Relaxed crystal structures

Y2Ni2O5 (I4/mmm), relaxed in r2SCAN+U:
{"group": "I4/mmm", "cell": {"a": 3.225, "c": 21.802}, "sites": [["Y", "4e", 0, 0, 0.0924], ["Ni", "4e", 0, 0, 0.2952], ["O", "2a", 0, 0, 0], ["O", "4e", 0, 0, 0.2042], ["O", "4e", 0, 0, 0.3889]]}

Y2Ni2O5 (Pna21), relaxed in r2SCAN+U:
{"group": "Pna2_1", "cell": {"a": 10.717, "b": 3.421, "c": 12.756}, "sites": [["Y", "4a", 0.2164, 0.233, 0], ["Y", "4a", 0.0338, 0.232, 0.3334], ["Ni", "4a", 1.0004, 0.7461, 0.1194], ["Ni", "4a", 0.2498, 0.7436, 0.2138], ["O", "4a", 0.1691, 0.729, 0.3559], ["O", "4a", 0.3272, 0.7278, 0.0689], ["O", "4a", 0.1253, 0.216, 0.1667], ["O", "4a", 0.4232, 0.7712, 0.2641], ["O", "4a", 0.4189, 0.2334, 0.4773]]}

Y2Ni2O5 (P-1), relaxed in r2SCAN+U:
{"group": "P-1", "cell": {"a": 5.84, "b": 5.987, "c": 25.388, "alpha": 86.88, "beta": 86.66, "gamma": 90}, "sites": [["Y", "2i", 0.991, 0.283, 0.0466], ["Y", "2i", 0.4854, 0.783, 0.0466], ["Y", "2i", 0.9658, 0.7202, 0.1173], ["Y", "2i", 0.4748, 0.2203, 0.1173], ["Y", "2i", 0.439, 0.7877, 0.2125], ["Y", "2i", 0.9532, 0.2876, 0.2125], ["Y", "2i", 0.4283, 0.2228, 0.2805], ["Y", "2i", 0.9294, 0.7226, 0.2806], ["Ni", "2i", 0.1424, 0.4009, 0.3714], ["Ni", "2i", 0.6581, 0.4055, 0.3802], ["Ni", "2i", 0.169, 0.901, 0.3713], ["Ni", "2i", 0.65, 0.9054, 0.3805], ["Ni", "2i", 0.887, 0.1328, 0.4593], ["Ni", "2i", 0.3828, 0.1364, 0.458], ["Ni", "2i", 0.888, 0.636, 0.4588], ["Ni", "2i", 0.3823, 0.6329, 0.4584], ["O", "2i", 0.8414, 0.6454, 0.0341], ["O", "2i", 0.6413, 0.1455, 0.0341], ["O", "2i", 0.2698, 0.5006, 0.0819], ["O", "2i", 0.1887, 0.0006, 0.0819], ["O", "2i", 0.8252, 0.3519, 0.1315], ["O", "2i", 0.6083, 0.852, 0.1315], ["O", "2i", 0.31, 0.162, 0.1973], ["O", "2i", 0.0901, 0.6618, 0.1973], ["O", "2i", 0.7234, 0.0087, 0.2486], ["O", "2i", 0.6506, 0.5087, 0.2485], ["O", "2i", 0.2446, 0.8973, 0.2906], ["O", "2i", 0.1077, 0.3969, 0.2908], ["O", "2i", 0.8952, 0.1473, 0.3792], ["O", "2i", 0.4141, 0.1615, 0.3738], ["O", "2i", 0.8974, 0.6615, 0.3739], ["O", "2i", 0.4135, 0.6473, 0.3787], ["O", "2i", 0.1335, 0.3848, 0.4575], ["O", "2i", 0.6369, 0.3843, 0.4597], ["O", "2i", 0.1365, 0.8854, 0.4567], ["O", "2i", 0.6346, 0.8834, 0.4603]]}

Y2Ni2O5 (P-1), relaxed in r2SCAN+U:
{"group": "P-1", "cell": {"a": 5.851, "b": 5.981, "c": 29.384, "alpha": 88.63, "beta": 92.19, "gamma": 60.8}, "sites": [["Y", "2i", 0.8179, 0.3753, 0.0241], ["Y", "2i", 0.5341, 0.9558, 0.0578], ["Y", "2i", 0.1709, 0.7046, 0.1022], ["Y", "2i", 0.8868, 0.2802, 0.1423], ["Y", "2i", 0.5129, 0.0299, 0.181], ["Y", "2i", 0.2286, 0.6086, 0.22], ["Y", "2i", 0.8495, 0.3686, 0.2726], ["Y", "2i", 0.5503, 0.9627, 0.2908], ["Ni", "2i", 0.4653, 0.2702, 0.377], ["Ni", "2i", 0.9548, 0.2823, 0.3764], ["Ni", "2i", 0.4672, 0.7817, 0.3776], ["Ni", "2i", 0.953, 0.7914, 0.3763], ["Ni", "2i", 0.8217, 0.5927, 0.4588], ["Ni", "2i", 0.3199, 0.5932, 0.4592], ["Ni", "2i", 0.8206, 0.0936, 0.4592], ["Ni", "2i", 0.3192, 0.0948, 0.4587], ["O", "2i", 0.5324, 0.2364, 0.0063], ["O", "2i", 0.965, 0.6697, 0.0392], ["O", "2i", 0.1181, 0.096, 0.0751], ["O", "2i", 0.5954, 0.5642, 0.0895], ["O", "2i", 0.7382, -0.0039, 0.1207], ["O", "2i", 0.1806, 0.4157, 0.1521], ["O", "2i", 0.2347, 0.8844, 0.1673], ["O", "2i", 0.6763, 0.2969, 0.2081], ["O", "2i", 0.8091, 0.7441, 0.2355], ["O", "2i", 0.2439, 0.2331, 0.2429], ["O", "2i", 0.4235, 0.6644, 0.2791], ["O", "2i", 0.7735, 0.1267, 0.3348], ["O", "2i", 0.7988, 0.6213, 0.3406], ["O", "2i", 0.2735, 0.1236, 0.3434], ["O", "2i", 0.6323, 0.4404, 0.417], ["O", "2i", 0.1444, 0.4416, 0.4183], ["O", "2i", 0.6437, 0.9362, 0.4193], ["O", "2i", 0.1411, 0.9296, 0.4179], ["O", "2i", 0.0002, 0.2502, 0.4992], ["O", "2i", 0.5003, 0.2485, 0.5002]]}

Y2Ni2O5 (P21), relaxed in r2SCAN+U:
{"group": "P2_1", "cell": {"a": 5.818, "b": 7.372, "c": 5.224, "beta": 86.13}, "sites": [["Y", "2a", 0.0986, 0.2903, 0.9632], ["Y", "2a", 0.5726, 0.25, 0.4863], ["Ni", "2a", -0.0096, 0.0202, 0.5333], ["Ni", "2a", 0.5181, 0.0216, -0.0127], ["O", "2a", 0.4313, 0.262, 0.1185], ["O", "2a", 0.9613, 0.264, 0.3826], ["O", "2a", 0.3, 0.0639, 0.7067], ["O", "2a", 0.8219, 0.1006, 0.8462], ["O", "2a", 0.6779, 0.96, 0.3281]]}

Y2Ni2O5 (Cmcm), relaxed in r2SCAN+U:
{"group": "Cmcm", "cell": {"a": 3.149, "b": 9.93, "c": 13.436}, "sites": [["Y", "4a", 0, 0, 0], ["Y", "4c", 0, 0.5073, 0.25], ["Ni", "8f", 0, 0.2579, 0.1174], ["O", "4c", 0, 0.165, 0.25], ["O", "8f", 0, 0.3609, 0.5599], ["O", "8f", 0, 0.1032, 0.6469]]}

Y2Ni2O5 (P2/m), relaxed in r2SCAN+U:
{"group": "P2/m", "cell": {"a": 6.086, "b": 3.182, "c": 11.133, "beta": 102.3}, "sites": [["Y", "2m", 0.0849, 0, 0.2139], ["Y", "1h", 0.5, 0.5, 0.5], ["Y", "1c", 0, 0, 0.5], ["Ni", "2n", 0.2635, 0.5, 0.0006], ["Ni", "2m", 0.5786, 0, 0.1996], ["O", "1a", 0, 0, 0], ["O", "1d", 0.5, 0, 0], ["O", "2n", 0.3362, 0.5, 0.1855], ["O", "2n", 0.8064, 0.5, 0.1821], ["O", "2m", 0.6376, 0, 0.3947], ["O", "2n", 0.1323, 0.5, 0.39]]}

Y2Ni2O5 (Pmc21), relaxed in r2SCAN+U:
{"group": "Pmc2_1", "cell": {"a": 3.208, "b": 42.524, "c": 5.948}, "sites": [["Y", "2a", 0, 0.0167, 0.358], ["Y", "2b", 0.5, 0.0617, 0.7999], ["Y", "2a", 0, 0.0929, 0.2845], ["Y", "2b", 0.5, 0.1383, 0.7249], ["Y", "2b", 0.5, 0.1705, 0.2226], ["Y", "2a", 0, 0.2177, 0.7866], ["Y", "2b", 0.5, 0.2457, 0.3036], ["Y", "2a", 0, 0.2956, 0.8876], ["Ni", "2a", 0, 0.3082, 0.4205], ["Ni", "2b", 0.5, 0.3547, 0.1629], ["Ni", "2b", 0.5, 0.3571, 0.6652], ["Ni", "2a", 0, 0.4032, 0.9152], ["Ni", "2a", 0, 0.404, 0.4103], ["Ni", "2b", 0.5, 0.4518, 0.162], ["Ni", "2b", 0.5, 0.452, 0.6635], ["Ni", "2a", 0, 0.5, 0.9127], ["O", "2b", 0.5, 0.0096, 0.666], ["O", "2a", 0, 0.0448, 0.0205], ["O", "2b", 0.5, 0.0575, 0.4054], ["O", "2a", 0, 0.0971, 0.6795], ["O", "2b", 0.5, 0.1105, 1.0663], ["O", "2a", 0, 0.1449, 0.4183], ["O", "2a", 0, 0.1641, 0.9161], ["O", "2b", 0.5, 0.1999, 0.5667], ["O", "2a", 0, 0.2111, 0.1781], ["O", "2b", 0.5, 0.2533, 0.9244], ["O", "2a", 0, 0.2613, 0.5242], ["O", "2b", 0.5, 0.3043, 0.1821], ["O", "2b", 0.5, 0.3115, 0.6506], ["O", "2a", 0, 0.3541, 0.9186], ["O", "2a", 0, 0.3561, 0.4055], ["O", "2b", 0.5, 0.4035, 0.1609], ["O", "2b", 0.5, 0.4042, 0.6637], ["O", "2a", 0, 0.4518, 0.913], ["O", "2a", 0, 0.4519, 0.4122], ["O", "2b", 0.5, 0.5, 0.1626]]}

Y2Ni2O5 (P21/c), relaxed in r2SCAN+U:
{"group": "P2_1/c", "cell": {"a": 23.978, "b": 5.902, "c": 6.159, "beta": 96.7}, "sites": [["Y", "4e", 0.0488, -0.0227, 0.3168], ["Y", "4e", 0.1272, 0.0269, 0.8035], ["Y", "4e", 0.2132, 0.9471, 0.408], ["Y", "4e", 0.3054, 0.2193, 0.1555], ["Ni", "4e", 0.3251, 0.7487, 0.1716], ["Ni", "4e", 0.4127, 0.001, 0.463], ["Ni", "4e", 0.4138, 0.4989, 0.4577], ["Ni", "4e", 0.4994, 0.2494, 0.2497], ["O", "4e", 0.0359, 0.8703, 0.6777], ["O", "4e", 0.0879, 0.2975, 0.5677], ["O", "4e", 0.1312, 0.8267, 0.4598], ["O", "4e", 0.2138, 0.3079, 0.2122], ["O", "4e", 0.2435, 0.831, 0.1157], ["O", "4e", 0.3221, -0.0064, 0.4339], ["O", "4e", 0.33, 0.506, 0.4073], ["O", "4e", 0.4116, 0.2454, 0.2095], ["O", "4e", 0.4129, 0.7509, 0.21], ["O", "2b", 0.5, 0, 0], ["O", "2d", 0.5, 0, 0.5]]}

Y2Ni2O5 (C2/m), relaxed in r2SCAN+U:
{"group": "C2/m", "cell": {"a": 21.307, "b": 3.206, "c": 6.051, "beta": 96.72}, "sites": [["Y", "4i", 0.1146, 0, 0.0639], ["Y", "4i", 0.7302, 0, 0.7345], ["Ni", "4i", 0.0976, 0, 0.5323], ["Ni", "4i", 0.4963, 0, 0.2529], ["O", "2a", 0, 0, 0], ["O", "2c", 0, 0, 0.5], ["O", "4i", 0.6008, 0, 0.7755], ["O", "4i", 0.5892, 0, 0.2983], ["O", "4i", 0.193, 0, 0.5138], ["O", "4i", 0.7017, 0, 0.0865]]}

Y2Ni2O5 (Pnma), relaxed in r2SCAN+U:
{"group": "Pnma", "cell": {"a": 6.028, "b": 3.211, "c": 21.031}, "sites": [["Y", "4c", 0.1352, 0.25, 0.133], ["Y", "4c", 0.742, 0.75, 0.0226], ["Ni", "4c", 0.6051, 0.25, 0.1544], ["Ni", "4c", 0.3619, 0.75, 0.2545], ["O", "4c", 0.111, 0.25, 0.2461], ["O", "4c", 0.8449, 0.75, 0.1478], ["O", "4c", 0.3775, 0.75, 0.1614], ["O", "4c", 0.5316, 0.25, 0.058], ["O", "4c", 0.112, 0.75, 0.0469]]}

Y2Ni2O5 (P21/m), relaxed in r2SCAN+U:
{"group": "P2_1/m", "cell": {"a": 6.707, "b": 4.016, "c": 8.268, "beta": 89.88}, "sites": [["Y", "2e", 0.0548, 0.25, 0.1695], ["Y", "2e", 0.3842, 0.25, 0.8386], ["Ni", "2e", 0.4411, 0.25, 0.3788], ["Ni", "2e", 0.8414, 0.25, 0.5036], ["O", "2e", 0.0516, 0.25, 0.8888], ["O", "2e", 0.1355, 0.25, 0.4364], ["O", "2e", 0.3879, 0.25, 0.1136], ["O", "2e", 0.5691, 0.25, 0.6086], ["O", "2e", 0.7306, 0.25, 0.2782]]}

Y2Mg2O5 (P21/m), no spin, relaxed in r2SCAN+U:
{"group": "P2_1/m", "cell": {"a": 6.728, "b": 3.974, "c": 8.464, "beta": 89.07}, "sites": [["Y", "2e", 0.0521, 0.25, 0.1651], ["Y", "2e", 0.3886, 0.25, 0.8424], ["Mg", "2e", 0.4356, 0.25, 0.3845], ["Mg", "2e", 0.839, 0.25, 0.4973], ["O", "2e", 0.0571, 0.25, 0.8924], ["O", "2e", 0.1297, 0.25, 0.4257], ["O", "2e", 0.3878, 0.25, 0.114], ["O", "2e", 0.5684, 0.25, 0.6089], ["O", "2e", 0.7283, 0.25, 0.2786]]}

Y2Mg2O5 (P-1), no spin, relaxed in r2SCAN+U:
{"group": "P-1", "cell": {"a": 5.862, "b": 5.976, "c": 25.687, "alpha": 86.59, "beta": 86.74, "gamma": 90.01}, "sites": [["Y", "2i", 0.9914, 0.2817, 0.0461], ["Y", "2i", 0.4857, 0.7817, 0.0461], ["Y", "2i", 0.9661, 0.7182, 0.1157], ["Y", "2i", 0.4762, 0.2181, 0.1157], ["Y", "2i", 0.4401, 0.7832, 0.2102], ["Y", "2i", 0.9553, 0.2833, 0.2102], ["Y", "2i", 0.4289, 0.217, 0.2763], ["Y", "2i", 0.9335, 0.7172, 0.2763], ["Mg", "2i", 0.1463, 0.4055, 0.3692], ["Mg", "2i", 0.6556, 0.4077, 0.3806], ["Mg", "2i", 0.1686, 0.9056, 0.3694], ["Mg", "2i", 0.6539, 0.9073, 0.3805], ["Mg", "2i", 0.8891, 0.1344, 0.4583], ["Mg", "2i", 0.3812, 0.1368, 0.4591], ["Mg", "2i", 0.8898, 0.6368, 0.4591], ["Mg", "2i", 0.381, 0.6344, 0.4585], ["O", "2i", 0.8412, 0.6448, 0.0337], ["O", "2i", 0.642, 0.1448, 0.0337], ["O", "2i", 0.2698, 0.4988, 0.0808], ["O", "2i", 0.19, -0.0012, 0.0808], ["O", "2i", 0.8261, 0.349, 0.13], ["O", "2i", 0.6091, 0.849, 0.13], ["O", "2i", 0.3108, 0.1584, 0.1945], ["O", "2i", 0.0923, 0.6584, 0.1945], ["O", "2i", 0.7248, 0.0041, 0.2458], ["O", "2i", 0.6528, 0.5041, 0.2458], ["O", "2i", 0.245, 0.893, 0.2876], ["O", "2i", 0.112, 0.3931, 0.2876], ["O", "2i", 0.8987, 0.152, 0.3788], ["O", "2i", 0.416, 0.1635, 0.3701], ["O", "2i", 0.8988, 0.6635, 0.3699], ["O", "2i", 0.4112, 0.6518, 0.379], ["O", "2i", 0.1333, 0.3852, 0.4582], ["O", "2i", 0.6367, 0.3857, 0.4595], ["O", "2i", 0.1365, 0.886, 0.4579], ["O", "2i", 0.6349, 0.8851, 0.4597]]}
